Relaxed structures: Zn0.0625Cd0.9375Se/Hg0.3125Mg0.6875Se on Zn0.5625Cd0.4375Se(001)

Each layer is strained to the substrate's lattice, and an alloy is one quasirandom cell.

Bulk Hg0.3125Mg0.6875Se, strained in its (001) plane (5 Hg, 11 Mg and 16 Se atoms), relaxed in r2SCAN+rVV10:
32
Lattice="8.276 0 0 0 8.276 0 0 0 12.4269" pbc="T T T"
Hg 4.13 8.233 0.738
Hg 0.019 4.143 0.833
Mg 4.134 4.137 0.758
Hg -0.001 8.261 0.774
Se 2.162 4.139 2.395
Se 6.129 4.22 2.354
Se 6.197 8.222 2.411
Se 2.073 8.273 2.431
Mg 2.069 2.074 3.906
Mg 2.07 6.203 3.918
Hg 6.176 2.098 3.957
Mg 6.206 6.203 3.963
Se 0.006 6.209 5.443
Se 0.071 2.091 5.507
Se 4.038 2.069 5.542
Se 4.134 6.206 5.451
Mg 4.141 4.164 6.998
Mg 8.27 4.168 6.998
Mg 4.144 8.248 6.999
Mg 8.271 8.275 6.97
Se 6.206 4.146 8.516
Se 2.068 4.228 8.473
Se 2.065 8.192 8.475
Se 6.212 8.265 8.516
Hg 2.09 2.07 10.034
Mg 6.204 2.067 10.013
Mg 2.072 6.207 10.075
Mg 6.205 6.206 10.058
Se 0.001 6.192 11.541
Se 4.219 2.116 11.628
Se 8.22 2.078 11.588
Se 4.138 6.114 11.566

A superlattice of the two layers (22 Cd, 9 Hg, 15 Mg, 48 Se and 2 Zn atoms), relaxed in r2SCAN:
96
Lattice="8.276 0 0 0 8.276 0 0 0 37.9" pbc="T T T"
Cd 0.008 4.149 0.787
Cd 4.127 4.16 0.798
Zn 0.014 8.257 0.791
Cd 4.133 8.256 0.799
Se 1.959 8.265 2.296
Se 6.322 8.272 2.269
Se 2.066 4.149 2.418
Se 6.206 4.142 2.39
Cd 2.053 2.034 3.967
Cd 6.223 2.034 3.955
Cd 2.052 6.243 3.99
Cd 6.223 6.243 3.964
Se 4.142 2.06 5.575
Se 8.271 2.066 5.602
Se 4.145 6.216 5.587
Se 8.267 6.21 5.615
Cd 4.139 0.004 7.216
Cd 8.272 0.005 7.223
Cd 4.14 4.134 7.219
Cd 8.273 4.134 7.225
Se 2.067 0.001 8.832
Se 6.207 0.001 8.836
Se 2.061 4.138 8.855
Se 6.214 4.137 8.859
Cd 2.032 2.054 10.47
Cd 6.242 2.054 10.471
Cd 2.032 6.222 10.469
Cd 6.242 6.222 10.471
Se 4.137 2.068 12.033
Se 4.137 6.207 12.035
Se 8.275 1.955 12.155
Se 8.275 6.321 12.157
Cd 4.14 4.136 13.64
Cd 8.273 4.136 13.635
Cd 4.14 0.001 13.65
Zn 8.272 0.001 13.654
Se 1.963 0.005 15.137
Se 6.312 0.002 15.148
Se 2.071 4.13 15.243
Se 6.205 4.132 15.253
Cd 2.064 2.035 16.825
Cd 6.211 2.035 16.835
Cd 2.063 6.238 16.804
Cd 6.217 6.236 16.823
Se 4.13 6.139 18.435
Se 0.012 6.207 18.436
Se 0.005 2.07 18.453
Se 4.133 2.102 18.458
Mg 4.122 4.126 20.019
Hg 4.119 8.244 20.043
Hg 0.029 4.14 20.12
Hg 0.017 8.27 20.089
Se 6.12 4.213 21.612
Se 2.175 4.144 21.682
Se 6.196 8.23 21.697
Se 2.08 0.002 21.759
Mg 2.067 2.094 23.2
Hg 6.178 2.105 23.241
Mg 2.08 6.192 23.216
Mg 6.208 6.192 23.218
Se 4.151 6.209 24.723
Se 8.274 6.206 24.712
Se 0.069 2.086 24.794
Se 4.04 2.078 24.821
Mg 4.152 4.172 26.26
Mg 8.261 4.169 26.26
Mg 4.155 8.254 26.258
Mg 8.264 8.262 26.251
Se 2.071 4.245 27.72
Se 2.075 8.195 27.731
Se 6.204 4.144 27.777
Se 6.205 8.269 27.786
Hg 2.097 2.087 29.277
Mg 6.189 2.073 29.276
Mg 2.087 6.214 29.33
Mg 6.19 6.202 29.303
Se 8.219 2.086 30.823
Se 4.14 6.101 30.831
Se 8.274 6.193 30.762
Se 4.213 2.139 30.897
Hg 4.132 8.237 32.408
Hg 0.003 8.258 32.42
Mg 4.123 4.144 32.478
Hg 0.009 4.156 32.487
Se 6.146 4.223 34.048
Se 2.127 4.145 34.088
Se 6.21 8.203 34.063
Se 2.065 8.267 34.089
Mg 2.023 2.06 35.561
Hg 6.218 2.073 35.614
Mg 2.043 6.214 35.595
Mg 6.24 6.213 35.641
Se 4.036 2.073 37.115
Se 4.131 6.206 37.051
Se 0.068 1.955 37.217
Se 0.015 6.314 37.165
